Relaxed surfaces of GaTiO3 (P-31m)

Miller indices refer to the conventional cell with roughly a = 5.1 Å, c = 6.0 Å. A slab's termination, or an adsorbate's site, needn't be the most stable one. Unless it was free, the lattice is the bulk crystal's, which may come from another functional.

A (10-11) slab (6 Ga, 18 O and 6 Ti atoms), relaxed in r2SCAN:
30
Lattice="5.0254 0 0 2.5127 7.5103 0 0 0 24.1219" pbc="T T F"
O 1.728 0.783 7.341
O 3.561 5.609 7.417
Ti 4.893 6.762 8.027
Ga 5.243 1.329 8.174
O 5.884 4.867 8.371
O 6.701 7.341 8.36
Ti 2.495 5.568 8.854
Ga 5.013 3.457 9.248
O 3.291 4.037 9.684
O 4.122 6.75 9.68
O 6.735 5.821 10.825
O 5.897 3.221 10.911
Ga 5.037 6.499 11.361
Ti 2.51 4.287 11.523
O 3.377 2.471 12.028
O 4.161 4.983 12.094
Ti 5.028 3.168 12.599
Ga 2.501 0.956 12.761
O 1.641 4.234 13.211
O 0.803 1.633 13.297
O 3.416 0.704 14.442
O 4.247 3.418 14.438
Ga 2.525 3.997 14.874
Ti 5.043 1.887 15.268
O 0.837 0.113 15.762
O 1.654 2.588 15.751
Ga 2.295 6.126 15.948
Ti 2.645 0.693 16.095
O 3.977 1.845 16.705
O 5.81 6.671 16.781

A (2-1-12) slab (12 Ga, 36 O and 12 Ti atoms), relaxed in r2SCAN:
60
Lattice="7.9194 0 0 0 8.7043 0 0 0 25.9341" pbc="T T F"
O 7.488 8.652 7.692
O 4.926 8.681 7.95
Ga 1.088 0.956 8.082
O 4.981 2.697 8.136
O 7.663 5.699 8.097
O 4.97 6.039 8.09
O 7.884 2.46 8.231
Ti 6.519 7.043 8.212
Ti 6.143 1.376 8.269
Ga 3.307 0.069 8.848
Ga 7.749 4.19 9.188
Ti 4.627 5.832 9.831
O 3.361 4.371 9.925
O 3.313 1.533 10.046
Ti 4.672 2.983 9.995
O 5.994 4.326 10.013
O 6.177 7.18 10.033
O 3.3 7.254 9.969
O 6.051 1.404 10.09
Ga 1.623 4.348 10.801
Ga 6.16 8.631 11.309
O 1.804 0.005 11.91
O 4.467 5.883 11.903
Ti 3.109 1.456 11.962
O 1.752 2.849 11.977
O 4.478 2.858 11.951
O 1.742 5.853 11.979
Ti 3.149 7.233 11.973
O 4.42 8.693 12.032
Ga 0.116 8.676 12.803
Ga 4.541 4.386 13.08
O 0.178 1.499 13.933
O 2.905 1.508 13.907
Ti 1.548 2.901 13.921
O 0.237 4.369 13.851
Ti 1.508 5.829 13.91
O 2.915 7.208 13.904
O 2.852 4.352 13.973
O 0.19 7.179 13.98
Ga 6.417 4.431 14.574
Ga 3.034 0.009 15.082
O 1.343 2.825 15.838
O 6.525 2.953 15.793
O 6.399 5.881 15.85
O 6.582 0.032 15.87
Ti 7.904 1.375 15.888
O 1.356 5.807 15.914
O 1.296 8.691 15.959
Ti 0.029 7.229 16.052
Ga 4.828 0.167 16.695
Ga 1.35 4.288 17.035
Ti 6.434 2.981 17.614
O 7.595 1.661 17.747
O 4.693 1.897 17.652
Ti 6.057 6.019 17.671
Ga 3.569 3.401 17.801
O 7.606 7.022 17.793
O 4.914 7.362 17.786
O 7.65 4.381 17.933
O 5.089 4.41 18.192

A (11-20) slab (10 Ga, 30 O and 10 Ti atoms), relaxed in r2SCAN:
50
Lattice="6.1207 0 0 0 8.7043 0 0 0 26.4843" pbc="T T F"
O 0.886 4.352 7.311
O 1.026 1.508 7.391
O 1.026 7.196 7.391
Ga 1.72 0 8.145
Ti 0.263 2.898 8.221
Ti 0.263 5.807 8.221
Ga 4.094 0 8.704
O 5.11 4.352 8.929
O 5.07 1.532 9.111
O 5.07 7.173 9.111
O 1.146 2.855 9.869
O 1.146 5.849 9.869
O 1.062 0 9.99
Ga 4.333 4.352 10.61
Ti 0.006 1.452 10.734
Ti 0.006 7.252 10.734
Ga 1.946 4.352 10.794
O 5.035 0 11.472
O 5.113 2.868 11.578
O 5.113 5.836 11.578
O 1.051 1.495 12.392
O 1.051 7.21 12.392
O 1.078 4.352 12.483
Ga 1.863 0 13.248
Ga 4.258 0 13.237
Ti 0 2.907 13.242
Ti 0 5.798 13.242
O 5.043 4.352 14.001
O 5.07 1.495 14.092
O 5.07 7.21 14.092
O 1.008 2.868 14.906
O 1.008 5.836 14.906
O 1.086 0 15.012
Ga 4.174 4.352 15.69
Ti 6.114 1.452 15.75
Ti 6.114 7.252 15.75
Ga 1.788 4.352 15.874
O 5.059 0 16.494
O 4.975 2.855 16.616
O 4.975 5.849 16.616
O 1.051 1.532 17.373
O 1.051 7.173 17.373
O 1.011 4.352 17.555
Ga 2.026 0 17.78
Ga 4.401 0 18.339
Ti 5.858 2.898 18.263
Ti 5.858 5.807 18.263
O 5.095 1.508 19.093
O 5.095 7.196 19.093
O 5.235 4.352 19.173

A (11-22) slab (12 Ga, 36 O and 12 Ti atoms), relaxed in r2SCAN:
60
Lattice="7.9194 0 0 0 8.7043 0 0 0 26.9491" pbc="T T F"
O 2.044 0 7.531
O 7.751 1.498 8.001
O 7.751 7.207 8.001
Ga 6.726 0 8.16
Ti 1.498 1.362 8.628
Ti 1.498 7.342 8.628
O 3.601 1.502 9.072
O 3.601 7.202 9.072
Ga 4.672 0 9.332
O 3.93 4.352 9.294
O 1.585 2.918 9.744
O 1.585 5.786 9.744
O 1.234 0 9.943
Ti 3.489 2.893 10.273
Ti 3.489 5.811 10.273
Ga 0.86 4.352 10.692
O 5.242 2.885 11.145
O 5.242 5.82 11.145
O 5.228 0 11.168
Ga 6.423 4.352 11.416
O 2.692 4.352 11.664
Ga 1.879 0 11.817
O 3.05 1.501 11.765
O 3.05 7.204 11.765
Ti 4.828 1.464 12.445
Ti 4.828 7.241 12.445
O 6.682 1.477 13.199
O 6.682 7.227 13.199
O 6.716 4.352 13.289
Ga 7.9 0 13.418
Ga 3.262 4.352 13.531
O 4.445 0 13.66
O 4.479 2.875 13.75
O 4.479 5.83 13.75
Ti 6.333 2.889 14.504
Ti 6.333 5.816 14.504
Ga 1.363 4.352 15.132
O 0.192 2.852 15.184
O 0.192 5.853 15.184
O 0.55 0 15.285
Ga 4.738 0 15.533
O 5.92 1.468 15.804
O 5.933 4.352 15.781
O 5.92 7.237 15.804
Ga 2.382 0 16.257
Ti 7.672 1.459 16.676
Ti 7.672 7.246 16.676
O 2.008 4.352 17.006
O 1.657 1.434 17.205
O 1.657 7.27 17.205
Ga 6.489 4.352 17.617
O 7.231 0 17.655
O 7.561 2.85 17.877
O 7.561 5.854 17.877
Ti 1.744 2.99 18.321
Ti 1.744 5.714 18.321
Ga 4.435 4.352 18.789
O 3.41 2.854 18.948
O 3.41 5.85 18.948
O 1.198 4.352 19.419
